Relaxed structures: Pm-3n V3Sn(100) on P42/mnm SnO2(100)

2 cells of V3Sn(100) on 3 of SnO2(100), with [010] along [010]; the film is strained by −2.4% and −3.6% in the plane and +2.9% along its normal. The learned potential PET-MAD placed the film on the substrate, for up to three pairs of terminations. DFT then relaxed up to 6 Å on each side of the interface, with the rest of the substrate held and the rest of the film rigid, and the same atoms of each slab alone.

The interface (48 O, 34 Sn and 30 V atoms), relaxed in r2SCAN+rVV10:
112
Lattice="0 4.7519 0 -9.6145 0 0 0 0 44.8" pbc="T T F"
O -6.41 1.725 6.705
O -3.206 1.725 6.705
O -0.001 1.725 6.705
Sn -8.013 2.321 7.739
Sn -4.808 2.321 7.739
Sn -1.603 2.321 7.739
O -6.41 3.425 8.598
O -3.205 3.425 8.598
O 0 3.425 8.598
O -8.013 0.973 9.256
O -4.809 0.973 9.256
O -1.604 0.973 9.256
Sn -6.411 0.005 10.141
Sn -3.206 0.005 10.141
Sn -0.001 0.005 10.141
O -8.013 3.822 11.049
O -4.809 3.822 11.049
O -1.604 3.822 11.049
O -6.41 1.451 11.6
O -3.205 1.451 11.6
O 0 1.451 11.6
Sn -8.012 2.376 12.513
Sn -4.807 2.376 12.513
Sn -1.602 2.376 12.513
O -6.41 3.3 13.436
O -3.205 3.3 13.436
O 0 3.3 13.436
O -8.012 0.923 13.965
O -4.807 0.923 13.965
O -1.602 0.923 13.965
Sn -6.41 0 14.889
Sn -3.205 0 14.889
Sn 0 0 14.889
O -8.012 3.828 15.812
O -4.807 3.828 15.812
O -1.602 3.828 15.812
O -6.41 1.452 16.341
O -3.205 1.452 16.341
O 0 1.452 16.341
Sn -8.012 2.376 17.265
Sn -4.807 2.376 17.265
Sn -1.602 2.376 17.265
O -6.41 3.3 18.188
O -3.205 3.3 18.188
O 0 3.3 18.188
O -8.012 0.923 18.717
O -4.807 0.923 18.717
O -1.602 0.923 18.717
Sn -6.41 0 19.641
Sn -3.205 0 19.641
Sn 0 0 19.641
O -8.015 3.836 20.582
O -4.809 3.832 20.564
O -1.595 3.835 20.574
O -6.421 1.426 21.119
O -3.198 1.44 21.09
O -9.603 1.466 21.1
Sn -8.023 2.392 22.036
Sn -4.804 2.353 21.972
Sn -1.584 2.39 22.019
O -6.386 3.292 22.928
O -3.221 3.275 22.916
O -9.608 3.286 23.049
O -1.616 0.872 23.398
O -7.993 0.952 23.531
O -4.793 0.969 23.549
Sn -6.402 4.749 24.394
Sn -3.172 4.737 24.369
Sn -0.022 0.108 24.534
O -1.378 2.312 25.861
O -8.517 3.075 26.222
O -4.759 3.017 26.564
V -2.799 3.008 26.61
V -6.728 3.162 26.731
V -0.101 2.007 27.305
V -9.388 4.17 27.693
Sn -2.304 0.528 27.938
Sn -7.139 0.779 27.94
V -4.669 1.85 28.152
V -4.771 4.207 28.176
V -2.352 2.926 29.115
V -7.015 3.135 29.188
Sn -9.499 2.987 30.288
V -5.958 0.649 30.438
V -3.414 0.638 30.448
V -8.258 0.609 30.502
V -1.131 0.622 30.453
Sn -4.677 3.016 30.569
V -7.141 3.019 31.719
V -2.225 3.002 31.697
Sn -7.073 0.638 32.975
Sn -2.266 0.638 32.975
V -9.478 1.873 32.972
V -4.671 1.873 32.972
V -9.479 4.153 32.973
V -4.671 4.153 32.973
V -7.072 3.015 34.258
V -2.265 3.015 34.258
Sn -9.476 3.009 35.412
Sn -4.668 3.009 35.412
V -8.199 0.634 35.548
V -3.392 0.634 35.548
V -5.946 0.634 35.552
V -1.138 0.634 35.552
V -7.072 3.014 36.776
V -2.265 3.014 36.776
V -9.479 2.063 37.915
V -4.672 2.063 37.915
V -9.478 3.962 37.916
V -4.671 3.962 37.916
Sn -7.076 0.638 38.2
Sn -2.269 0.638 38.2

The strained slab of Pm-3n V3Sn(100) alone (10 Sn and 30 V atoms), relaxed in r2SCAN+rVV10:
40
Lattice="0 4.7519 0 -9.6145 0 0 0 0 25.6" pbc="T T F"
V -6.038 2.977 7.024
V -3.237 2.977 7.023
Sn -7.095 0.601 7.935
Sn -2.178 0.601 7.934
V -4.637 1.792 8.438
V -9.444 1.959 8.359
V -9.444 3.996 8.36
V -4.637 4.162 8.438
V -7.084 2.977 9.396
V -2.189 2.977 9.395
V -8.163 0.601 10.683
V -5.94 0.601 10.692
V -3.333 0.601 10.691
V -1.111 0.601 10.684
Sn -9.444 2.977 10.847
Sn -4.637 2.977 10.83
V -7.026 2.976 12.004
V -2.248 2.976 12.004
Sn -7.04 0.601 13.278
Sn -2.232 0.601 13.278
V -9.445 1.836 13.275
V -4.637 1.836 13.275
V -9.445 4.116 13.276
V -4.638 4.116 13.276
V -7.039 2.978 14.561
V -2.232 2.978 14.561
Sn -9.442 2.972 15.714
Sn -4.635 2.972 15.714
V -8.165 0.597 15.851
V -5.912 0.597 15.855
V -3.358 0.597 15.851
V -1.105 0.597 15.855
V -7.039 2.977 17.078
V -2.231 2.977 17.078
V -9.446 2.026 18.218
V -4.639 2.026 18.218
V -9.445 3.925 18.219
V -4.637 3.925 18.219
Sn -7.043 0.601 18.503
Sn -2.235 0.601 18.503

The interface (48 O, 34 Sn and 30 V atoms), relaxed in r2SCAN+rVV10:
112
Lattice="0 4.7519 0 -9.6145 0 0 0 0 44.8" pbc="T T F"
O -6.41 1.725 6.71
O -3.206 1.725 6.71
O -0.001 1.725 6.71
Sn -8.013 2.321 7.745
Sn -4.808 2.321 7.745
Sn -1.603 2.321 7.745
O -6.41 3.425 8.604
O -3.205 3.425 8.604
O 0 3.425 8.604
O -8.013 0.973 9.262
O -4.809 0.973 9.262
O -1.604 0.973 9.262
Sn -6.411 0.005 10.146
Sn -3.206 0.005 10.146
Sn -0.001 0.005 10.146
O -8.013 3.822 11.054
O -4.809 3.822 11.054
O -1.604 3.822 11.054
O -6.41 1.451 11.606
O -3.205 1.451 11.606
O 0 1.451 11.606
Sn -8.012 2.376 12.518
Sn -4.807 2.376 12.518
Sn -1.602 2.376 12.518
O -6.41 3.3 13.442
O -3.205 3.3 13.442
O 0 3.3 13.442
O -8.012 0.923 13.971
O -4.807 0.923 13.971
O -1.602 0.923 13.971
Sn -6.41 0 14.894
Sn -3.205 0 14.894
Sn 0 0 14.894
O -8.012 3.828 15.818
O -4.807 3.828 15.818
O -1.602 3.828 15.818
O -6.41 1.452 16.347
O -3.205 1.452 16.347
O 0 1.452 16.347
Sn -8.012 2.376 17.27
Sn -4.807 2.376 17.27
Sn -1.602 2.376 17.27
O -6.41 3.3 18.194
O -3.205 3.3 18.194
O 0 3.3 18.194
O -8.012 0.923 18.723
O -4.807 0.923 18.723
O -1.602 0.923 18.723
Sn -6.41 0 19.646
Sn -3.205 0 19.646
Sn 0 0 19.646
O -8.013 3.829 20.582
O -4.807 3.833 20.551
O -1.601 3.829 20.582
O -6.416 1.425 21.145
O -3.197 1.425 21.145
O 0 1.454 21.108
Sn -8.024 2.379 22.036
Sn -4.807 2.408 21.983
Sn -1.589 2.379 22.036
O -6.397 3.34 22.925
O -3.215 3.34 22.925
O 0 3.288 23
O -8.085 0.927 23.544
O -1.528 0.928 23.546
O -4.806 1.026 23.515
Sn -6.408 0.073 24.333
Sn -3.205 0.071 24.332
Sn -9.613 4.663 24.553
O -7.381 3.451 25.538
O -2.226 3.454 25.536
O -4.804 3.881 25.474
Sn -7.187 1.269 27.022
Sn -2.419 1.271 27.024
V -5.959 3.619 27.053
V -3.646 3.622 27.053
V -8.466 3.651 27.092
V -1.14 3.653 27.092
V -9.61 1.321 28.152
V -4.803 1.285 28.278
V -7.209 0.111 29.503
V -2.396 0.112 29.503
V -7.218 2.434 29.485
V -2.387 2.435 29.487
Sn -9.61 3.684 29.549
Sn -4.803 3.656 29.534
V -9.61 1.307 30.788
V -4.803 1.28 30.757
Sn -7.207 1.278 32.029
Sn -2.399 1.278 32.029
V -8.465 3.654 32.032
V -5.946 3.655 32.033
V -3.658 3.654 32.032
V -1.139 3.655 32.033
V -9.61 1.279 33.257
V -4.803 1.279 33.257
Sn -9.611 3.654 34.51
Sn -4.804 3.654 34.51
V -7.208 0.144 34.551
V -2.401 0.144 34.551
V -7.209 2.411 34.556
V -2.402 2.411 34.556
V -9.612 1.279 35.891
V -4.804 1.279 35.891
V -8.574 3.651 37.027
V -5.835 3.651 37.034
V -3.767 3.651 37.027
V -1.028 3.651 37.034
Sn -7.208 1.274 37.178
Sn -2.401 1.274 37.178
V -9.613 1.275 38.168
V -4.805 1.275 38.168

The strained slab of Pm-3n V3Sn(100) alone (10 Sn and 30 V atoms), relaxed in r2SCAN+rVV10:
40
Lattice="0 4.7519 0 -9.6145 0 0 0 0 25.6" pbc="T T F"
Sn -7.202 1.5 6.945
Sn -2.394 1.518 6.945
V -8.263 3.876 7.609
V -6.142 3.876 7.609
V -3.453 3.894 7.61
V -1.331 3.894 7.607
V -9.605 1.501 8.5
V -4.798 1.5 8.498
V -7.202 0.365 9.727
V -2.395 0.367 9.724
V -7.202 2.635 9.729
V -2.394 2.637 9.73
Sn -9.606 3.877 9.911
Sn -4.798 3.876 9.91
V -9.605 1.501 11.095
V -4.798 1.5 11.095
Sn -7.202 1.499 12.345
Sn -2.395 1.499 12.345
V -8.461 3.874 12.348
V -5.942 3.876 12.349
V -3.653 3.874 12.348
V -1.134 3.876 12.349
V -9.606 1.499 13.573
V -4.799 1.499 13.573
Sn -9.607 3.875 14.827
Sn -4.8 3.875 14.827
V -7.204 0.364 14.868
V -2.397 0.364 14.868
V -7.205 2.632 14.873
V -2.398 2.632 14.873
V -9.607 1.5 16.208
V -4.8 1.5 16.208
V -8.569 3.872 17.344
V -3.762 3.872 17.344
V -5.831 3.872 17.35
V -1.024 3.872 17.35
Sn -7.203 1.495 17.494
Sn -2.396 1.495 17.494
V -9.608 1.496 18.484
V -4.801 1.496 18.484
